Relaxed crystal structures

Rb2K2V2O7 (C2/m), relaxed in r2SCAN:
{"group": "C2/m", "cell": {"a": 10.416, "b": 6.255, "c": 7.389, "beta": 102.15}, "sites": [["Rb", "4i", 0.3272, 0, 0.2978], ["K", "2a", 0, 0, 0], ["K", "2c", 0, 0, 0.5], ["V", "4i", 0.3655, 0, 0.7991], ["O", "2b", 0, 0.5, 0], ["O", "4i", 0.2164, 0, 0.8531], ["O", "8j", 0.114, 0.2799, 0.3228]]}

Na3VO4 (I-42m), relaxed in r2SCAN:
{"group": "I-42m", "cell": {"a": 4.986, "c": 9.471}, "sites": [["V", "2a", 0, 0, 0], ["Na", "2b", 0, 0, 0.5], ["Na", "4d", 0, 0.5, 0.25], ["O", "8i", 0.1995, 0.1995, 0.1041]]}

KNa2VO4 (I-42m), relaxed in r2SCAN:
{"group": "I-42m", "cell": {"a": 5.739, "c": 7.246}, "sites": [["V", "2a", 0, 0, 0], ["K", "2b", 0, 0, 0.5], ["Na", "4d", 0, 0.5, 0.25], ["O", "8i", 0.1743, 0.1743, 0.1344]]}

CsMgVO4 (F-43m), relaxed in r2SCAN:
{"group": "F-43m", "cell": {"a": 8.354}, "sites": [["V", "4a", 0, 0, 0], ["Mg", "4c", 0.25, 0.25, 0.25], ["Cs", "4b", 0.5, 0.5, 0.5], ["O", "16e", 0.1178, 0.1178, 0.1178]]}

Na2LiVO4 (Pc), relaxed in r2SCAN:
{"group": "Pn", "cell": {"a": 6.994, "b": 5.667, "c": 5.258, "beta": 90.05}, "sites": [["V", "2a", 0, 0.8191, 0], ["Li", "2a", 0.2472, 0.3172, -0.0061], ["Na", "2a", 0.7543, 0.3309, 0.9815], ["Na", "2a", 0.4978, 0.8269, 0.98], ["O", "2a", 0.1996, 0.659, 0.9161], ["O", "2a", 0.0257, 0.112, 0.9206], ["O", "2a", 0.799, 0.7079, 0.8586], ["O", "2a", 0.4736, 0.2022, 0.822]]}

Cs2NaVO4 (P21/m), relaxed in r2SCAN:
{"group": "P2_1/m", "cell": {"a": 8.32, "b": 6.164, "c": 6.053, "beta": 87.04}, "sites": [["V", "2e", 0.2405, 0.25, 0.2066], ["Na", "2e", 0.0256, 0.25, 0.6292], ["Cs", "2e", 0.5115, 0.25, 0.6997], ["Cs", "2e", 0.183, 0.75, 0.8454], ["O", "2e", 0.4462, 0.25, 0.1987], ["O", "2e", 0.1768, 0.25, 0.9407], ["O", "4f", 0.1673, 0.0251, 0.3466]]}

Na3VO4 (P63mc), relaxed in r2SCAN:
{"group": "P6_3mc", "cell": {"a": 6.965, "c": 5.609}, "sites": [["V", "2b", "1/3", "2/3", 0], ["Na", "6c", 0.8274, 0.1726, 0.995], ["O", "2b", "1/3", "2/3", 0.3028], ["O", "6c", 0.1977, 0.8023, 0.9028]]}

CsNa2VO4 (I-42m), relaxed in r2SCAN:
{"group": "I-42m", "cell": {"a": 5.878, "c": 7.736}, "sites": [["V", "2a", 0, 0, 0], ["Cs", "2b", 0, 0, 0.5], ["Na", "4d", 0, 0.5, 0.25], ["O", "8i", 0.1674, 0.1674, 0.1305]]}
